Relaxed crystal structures

RbLi2TaSi4O12 (C2), relaxed in r2SCAN:
{"group": "C2", "cell": {"a": 5.233, "b": 9.08, "c": 10.281, "beta": 99.61}, "sites": [["Rb", "2a", 0, 0.5001, 0], ["Ta", "2b", 0, 0.3623, 0.5], ["Li", "2b", 0, 0.6654, 0.5], ["Li", "2b", 0, 0.0129, 0.5], ["Si", "4c", 0.0748, 0.1675, 0.234], ["Si", "4c", 0.0775, 0.8326, 0.2312], ["O", "4c", 0.0563, 0.0004, 0.1723], ["O", "4c", 0.3067, 0.2496, 0.1719], ["O", "4c", 0.3047, 0.7498, 0.1662], ["O", "4c", 0.1186, 0.1737, 0.3904], ["O", "4c", 0.1419, 0.8311, 0.3889], ["O", "4c", 0.12, 0.4908, 0.3894]]}

CsLi2TaSi4O12 (C2), relaxed in r2SCAN:
{"group": "C2", "cell": {"a": 5.235, "b": 9.089, "c": 10.758, "beta": 99.21}, "sites": [["Cs", "2a", 0, 0.5001, 0], ["Ta", "2b", 0, 0.3623, 0.5], ["Li", "2b", 0, 0.6652, 0.5], ["Li", "2b", 0, 0.0129, 0.5], ["Si", "4c", 0.0788, 0.1675, 0.2459], ["Si", "4c", 0.0816, 0.8326, 0.2432], ["O", "4c", 0.0613, 0.0004, 0.1871], ["O", "4c", 0.3115, 0.2497, 0.1864], ["O", "4c", 0.3097, 0.7499, 0.181], ["O", "4c", 0.1204, 0.1738, 0.3951], ["O", "4c", 0.1437, 0.831, 0.3937], ["O", "4c", 0.1226, 0.4909, 0.395]]}

KLi2TaSi4O12 (C2), relaxed in r2SCAN:
{"group": "C2", "cell": {"a": 5.227, "b": 9.068, "c": 10.061, "beta": 99.8}, "sites": [["K", "2a", 0, 0.5002, 0], ["Ta", "2b", 0, 0.3623, 0.5], ["Li", "2b", 0, 0.6657, 0.5], ["Li", "2b", 0, 0.0126, 0.5], ["Si", "4c", 0.0729, 0.1674, 0.2282], ["Si", "4c", 0.0755, 0.8326, 0.2253], ["O", "4c", 0.0542, 0.0004, 0.165], ["O", "4c", 0.3042, 0.2497, 0.1647], ["O", "4c", 0.3023, 0.7497, 0.1589], ["O", "4c", 0.118, 0.1735, 0.3881], ["O", "4c", 0.1406, 0.8313, 0.3866], ["O", "4c", 0.1185, 0.4909, 0.3864]]}

NaLi2TaSi4O12 (P21), relaxed in r2SCAN:
{"group": "P2_1", "cell": {"a": 5.261, "b": 9.058, "c": 9.474, "beta": 91.4}, "sites": [["Na", "2a", 0.8948, 0.4997, 0.0967], ["Ta", "2a", 0.7532, 0.3609, 0.4957], ["Li", "2a", 0.7456, 0.6667, 0.5004], ["Li", "2a", 0.7411, 0.0109, 0.4971], ["Si", "2a", 0.9021, 0.1659, 0.2151], ["Si", "2a", 0.3984, 0.6687, 0.2183], ["Si", "2a", 0.9023, 0.8335, 0.2145], ["Si", "2a", 0.405, 0.3299, 0.213], ["O", "2a", 0.9152, -0.0005, 0.1472], ["O", "2a", 0.4082, 0.5002, 0.1544], ["O", "2a", 0.1433, 0.2568, 0.1506], ["O", "2a", 0.6477, 0.7503, 0.1553], ["O", "2a", 0.1376, 0.7397, 0.1484], ["O", "2a", 0.6519, 0.2498, 0.1462], ["O", "2a", 0.9022, 0.1689, 0.383], ["O", "2a", 0.3952, 0.6751, 0.386], ["O", "2a", 0.9216, 0.8356, 0.384], ["O", "2a", 0.4226, 0.3276, 0.3822], ["O", "2a", 0.8934, 0.4858, 0.3672], ["O", "2a", 0.3961, 0.992, 0.3886]]}

NaLi2NbSi4O12 (P21), relaxed in r2SCAN:
{"group": "P2_1", "cell": {"a": 5.263, "b": 9.051, "c": 9.498, "beta": 91.42}, "sites": [["Na", "2a", 0.8923, 0.4997, 0.0917], ["Nb", "2a", 0.7536, 0.3632, 0.4958], ["Li", "2a", 0.7455, 0.6708, 0.5002], ["Li", "2a", 0.7417, 0.0119, 0.4976], ["Si", "2a", 0.902, 0.1659, 0.2156], ["Si", "2a", 0.3982, 0.6685, 0.2185], ["Si", "2a", 0.9014, 0.8334, 0.2146], ["Si", "2a", 0.4042, 0.3301, 0.2132], ["O", "2a", 0.9156, -0.0005, 0.1471], ["O", "2a", 0.4087, 0.5002, 0.1537], ["O", "2a", 0.1425, 0.257, 0.1507], ["O", "2a", 0.6466, 0.7506, 0.1548], ["O", "2a", 0.1369, 0.7394, 0.149], ["O", "2a", 0.6512, 0.2495, 0.1471], ["O", "2a", 0.9033, 0.168, 0.3829], ["O", "2a", 0.3966, 0.6742, 0.3856], ["O", "2a", 0.9187, 0.8359, 0.3835], ["O", "2a", 0.4199, 0.3287, 0.3819], ["O", "2a", 0.8918, 0.4855, 0.3673], ["O", "2a", 0.3942, 0.9916, 0.3884]]}

Na2LiNbSi4O12 (P21), relaxed in r2SCAN:
{"group": "P2_1", "cell": {"a": 5.334, "b": 9.118, "c": 9.558, "beta": 92.72}, "sites": [["Na", "2a", 0.8957, 0.4997, 0.0957], ["Nb", "2a", 0.7522, 0.3605, 0.4955], ["Li", "2a", 0.7466, 0.6685, 0.5006], ["Na", "2a", 0.7502, 0.0053, 0.504], ["Si", "2a", 0.9086, 0.1681, 0.213], ["Si", "2a", 0.4077, 0.6715, 0.2148], ["Si", "2a", 0.9097, 0.8315, 0.2112], ["Si", "2a", 0.4101, 0.3283, 0.2097], ["O", "2a", 0.9154, -0.0003, 0.1496], ["O", "2a", 0.4073, 0.5004, 0.157], ["O", "2a", 0.1466, 0.2565, 0.1472], ["O", "2a", 0.6556, 0.7479, 0.15], ["O", "2a", 0.1447, 0.7417, 0.1456], ["O", "2a", 0.6558, 0.251, 0.1444], ["O", "2a", 0.9163, 0.1761, 0.3788], ["O", "2a", 0.4134, 0.6846, 0.3804], ["O", "2a", 0.9286, 0.8251, 0.3792], ["O", "2a", 0.4281, 0.3193, 0.3775], ["O", "2a", 0.8761, 0.4828, 0.3654], ["O", "2a", 0.372, 0.9915, 0.3873]]}

NaLi5Nb2Si8O24 (P1), relaxed in r2SCAN:
{"group": "P1", "cell": {"a": 5.27, "b": 9.052, "c": 9.438, "alpha": 89.97, "beta": 91.05, "gamma": 89.87}, "sites": [["Na", "1a", 0.8955, 0.5008, 0.0977], ["Li", "1a", 0.03, -0.0046, 0.8457], ["Nb", "1a", 0.7541, 0.3624, 0.4955], ["Nb", "1a", 0.2413, 0.8607, 0.506], ["Li", "1a", 0.7431, 0.6691, 0.4996], ["Li", "1a", 0.2554, 0.173, 0.497], ["Li", "1a", 0.732, 0.012, 0.4924], ["Li", "1a", 0.2584, 0.5102, 0.5023], ["Si", "1a", 0.9056, 0.1665, 0.2124], ["Si", "1a", 0.0946, 0.6623, 0.7862], ["Si", "1a", 0.3985, 0.6699, 0.2175], ["Si", "1a", 0.5995, 0.1662, 0.7815], ["Si", "1a", 0.9022, 0.8352, 0.2127], ["Si", "1a", 0.0989, 0.3303, 0.7866], ["Si", "1a", 0.4074, 0.3311, 0.2111], ["Si", "1a", 0.5895, 0.826, 0.7879], ["O", "1a", 0.9166, 1.0003, 0.1452], ["O", "1a", 0.0716, 0.4959, 0.8548], ["O", "1a", 0.4137, 0.5017, 0.1529], ["O", "1a", 0.5953, -0.0029, 0.8443], ["O", "1a", 0.1452, 0.26, 0.1496], ["O", "1a", 0.8577, 0.7591, 0.8494], ["O", "1a", 0.6466, 0.7529, 0.1548], ["O", "1a", 0.3591, 0.2543, 0.846], ["O", "1a", 0.1356, 0.7377, 0.149], ["O", "1a", 0.8706, 0.2272, 0.849], ["O", "1a", 0.6555, 0.2514, 0.1448], ["O", "1a", 0.3483, 0.7413, 0.8546], ["O", "1a", 0.9038, 0.168, 0.3814], ["O", "1a", 0.0938, 0.6646, 0.6178], ["O", "1a", 0.3944, 0.6755, 0.3861], ["O", "1a", 0.6012, 0.1728, 0.6133], ["O", "1a", 0.9178, 0.8373, 0.3836], ["O", "1a", 0.0809, 0.3339, 0.6165], ["O", "1a", 0.4219, 0.3291, 0.381], ["O", "1a", 0.5747, 0.8248, 0.618], ["O", "1a", 0.8921, 0.4864, 0.3674], ["O", "1a", 0.106, 0.9791, 0.6432], ["O", "1a", 0.3884, 0.9919, 0.3922], ["O", "1a", 0.6039, 0.4898, 0.6127]]}

NaLi2VSi4O12 (P21), relaxed in r2SCAN:
{"group": "P2_1", "cell": {"a": 5.225, "b": 8.975, "c": 9.487, "beta": 92.63}, "sites": [["Na", "2a", 0.8764, 0.4995, 0.0734], ["V", "2a", 0.7505, 0.3612, 0.497], ["Li", "2a", 0.7487, 0.6699, 0.5004], ["Li", "2a", 0.749, 0.0073, 0.4995], ["Si", "2a", 0.9019, 0.1686, 0.221], ["Si", "2a", 0.3981, 0.6703, 0.2234], ["Si", "2a", 0.9052, 0.8342, 0.22], ["Si", "2a", 0.4083, 0.3318, 0.2175], ["O", "2a", 0.9248, 0.0012, 0.1524], ["O", "2a", 0.4196, 0.502, 0.1566], ["O", "2a", 0.1378, 0.2633, 0.1553], ["O", "2a", 0.6405, 0.758, 0.1598], ["O", "2a", 0.131, 0.7363, 0.15], ["O", "2a", 0.6458, 0.2466, 0.1474], ["O", "2a", 0.9007, 0.1687, 0.3877], ["O", "2a", 0.3945, 0.6724, 0.3902], ["O", "2a", 0.9289, 0.8325, 0.389], ["O", "2a", 0.4291, 0.3266, 0.3864], ["O", "2a", 0.8768, 0.4736, 0.3794], ["O", "2a", 0.3791, 0.9764, 0.3916]]}

NaLi2NbSi4O12 (C2), relaxed in r2SCAN:
{"group": "C2", "cell": {"a": 5.256, "b": 9.023, "c": 9.585, "beta": 92.78}, "sites": [["Na", "2a", 0, 0.5031, 0], ["Nb", "2b", 0, 0.3647, 0.5], ["Li", "2b", 0, 0.6707, 0.5], ["Li", "2b", 0, 0.0129, 0.5], ["Si", "4c", 0.1388, 0.1682, 0.2181], ["Si", "4c", 0.1418, 0.8318, 0.2152], ["O", "4c", 0.1376, 0.0004, 0.1517], ["O", "4c", 0.3903, 0.2447, 0.1524], ["O", "4c", 0.3895, 0.7545, 0.1474], ["O", "4c", 0.1452, 0.1725, 0.3836], ["O", "4c", 0.165, 0.8322, 0.3822], ["O", "4c", 0.1431, 0.4911, 0.3819]]}

KLi2NbSi4O12 (C2), relaxed in r2SCAN:
{"group": "C2", "cell": {"a": 5.232, "b": 9.063, "c": 10.077, "beta": 99.77}, "sites": [["K", "2a", 0, 0.5004, 0], ["Nb", "2b", 0, 0.3646, 0.5], ["Li", "2b", 0, 0.67, 0.5], ["Li", "2b", 0, 0.0137, 0.5], ["Si", "4c", 0.0731, 0.1674, 0.2284], ["Si", "4c", 0.075, 0.8327, 0.2253], ["O", "4c", 0.0537, 0.0004, 0.1646], ["O", "4c", 0.3041, 0.2497, 0.1644], ["O", "4c", 0.3025, 0.7499, 0.1596], ["O", "4c", 0.1192, 0.1726, 0.3879], ["O", "4c", 0.1379, 0.8321, 0.3863], ["O", "4c", 0.1167, 0.4906, 0.3861]]}

NaLi2NbSi4O12 (P2/c), relaxed in r2SCAN:
{"group": "P2/n", "cell": {"a": 9.791, "b": 8.877, "c": 5.297, "beta": 108.6}, "sites": [["Nb", "2f", 0.75, 0.6582, 0.25], ["Li", "2e", 0.25, 0.1193, 0.25], ["Li", "2f", 0.75, -0.0036, 0.25], ["Na", "2e", 0.25, 0.5572, 0.25], ["Si", "4g", 0.0466, 0.8431, 0.2634], ["Si", "4g", 0.547, 0.337, 0.2514], ["O", "4g", 0.8689, 0.8205, 0.1694], ["O", "4g", 0.3724, 0.3493, 0.1285], ["O", "4g", 0.1119, 1.0041, 0.3377], ["O", "4g", 0.6216, 0.5029, 0.3224], ["O", "4g", 0.0957, 0.7553, 0.0302], ["O", "4g", 0.6094, 0.2666, 0.0287]]}

Li2AgNbSi4O12 (P21), relaxed in r2SCAN:
{"group": "P2_1", "cell": {"a": 5.274, "b": 9.077, "c": 9.51, "beta": 91.41}, "sites": [["Ag", "2a", 0.8871, 0.4996, 0.0842], ["Nb", "2a", 0.7533, 0.3631, 0.4961], ["Li", "2a", 0.7455, 0.6707, 0.5005], ["Li", "2a", 0.7421, 0.0121, 0.4981], ["Si", "2a", 0.9025, 0.1663, 0.2163], ["Si", "2a", 0.3984, 0.6688, 0.2185], ["Si", "2a", 0.9014, 0.8331, 0.2151], ["Si", "2a", 0.4049, 0.33, 0.2133], ["O", "2a", 0.913, -0.0004, 0.149], ["O", "2a", 0.4081, 0.5003, 0.1542], ["O", "2a", 0.1463, 0.2534, 0.1514], ["O", "2a", 0.6455, 0.7523, 0.1553], ["O", "2a", 0.1399, 0.7427, 0.1492], ["O", "2a", 0.6509, 0.2482, 0.1475], ["O", "2a", 0.9033, 0.1685, 0.3833], ["O", "2a", 0.3965, 0.6742, 0.3855], ["O", "2a", 0.9191, 0.8354, 0.3838], ["O", "2a", 0.421, 0.3291, 0.3818], ["O", "2a", 0.8927, 0.4855, 0.3685], ["O", "2a", 0.3945, 0.9915, 0.3888]]}

NaLi2VSi4O12 (P21), relaxed in r2SCAN:
{"group": "P2_1", "cell": {"a": 5.224, "b": 8.985, "c": 10.012, "beta": 108.81}, "sites": [["Na", "2a", 0.6724, 0.5033, 0.0735], ["V", "2a", 0.7493, 0.3616, 0.4967], ["Li", "2a", 0.7491, 0.6703, 0.5005], ["Li", "2a", 0.7472, 0.0077, 0.4994], ["Si", "2a", 0.7494, 0.168, 0.2214], ["Si", "2a", 0.2497, 0.6696, 0.2238], ["Si", "2a", 0.755, 0.8336, 0.22], ["Si", "2a", 0.2536, 0.3311, 0.2173], ["O", "2a", 0.6853, 0.0004, 0.1529], ["O", "2a", 0.1926, 0.5009, 0.1568], ["O", "2a", 0.9662, 0.2454, 0.1564], ["O", "2a", 0.4758, 0.7377, 0.1593], ["O", "2a", 0.9613, 0.7539, 0.1501], ["O", "2a", 0.4685, 0.2616, 0.1465], ["O", "2a", 0.8388, 0.1692, 0.3882], ["O", "2a", 0.3381, 0.6729, 0.3905], ["O", "2a", 0.8692, 0.8324, 0.389], ["O", "2a", 0.3697, 0.3268, 0.386], ["O", "2a", 0.8139, 0.4737, 0.3794], ["O", "2a", 0.3203, 0.9767, 0.3917]]}

NaLi2VSi4O12 (P-1), relaxed in r2SCAN:
{"group": "P-1", "cell": {"a": 5.206, "b": 9.04, "c": 9.508, "alpha": 84.22, "beta": 87.61, "gamma": 90.05}, "sites": [["Na", "2i", 0.358, 0.2225, 0.0556], ["V", "2i", 0.0452, 0.1865, 0.5], ["Li", "2i", 0.5125, 0.3492, 0.5025], ["Li", "1f", 0.5, 0, 0.5], ["Li", "1g", 0, 0.5, 0.5], ["Si", "2i", 0.8583, 0.0195, 0.2166], ["Si", "2i", 0.351, 0.5223, 0.2227], ["Si", "2i", 0.3482, 0.8537, 0.2242], ["Si", "2i", 0.8551, 0.3544, 0.2163], ["O", "2i", 0.6124, 0.9382, 0.1564], ["O", "2i", 0.1185, 0.4352, 0.1506], ["O", "2i", 0.1199, 0.954, 0.1483], ["O", "2i", 0.6084, 0.4447, 0.1557], ["O", "2i", 0.3583, 0.6965, 0.1523], ["O", "2i", 0.8452, 0.1931, 0.1513], ["O", "2i", 0.8527, 0.0036, 0.3875], ["O", "2i", 0.3305, 0.5081, 0.3879], ["O", "2i", 0.3197, 0.8459, 0.3916], ["O", "2i", 0.846, 0.329, 0.3861], ["O", "2i", 0.2854, 0.1769, 0.3819], ["O", "2i", 0.8497, 0.7049, 0.3873]]}
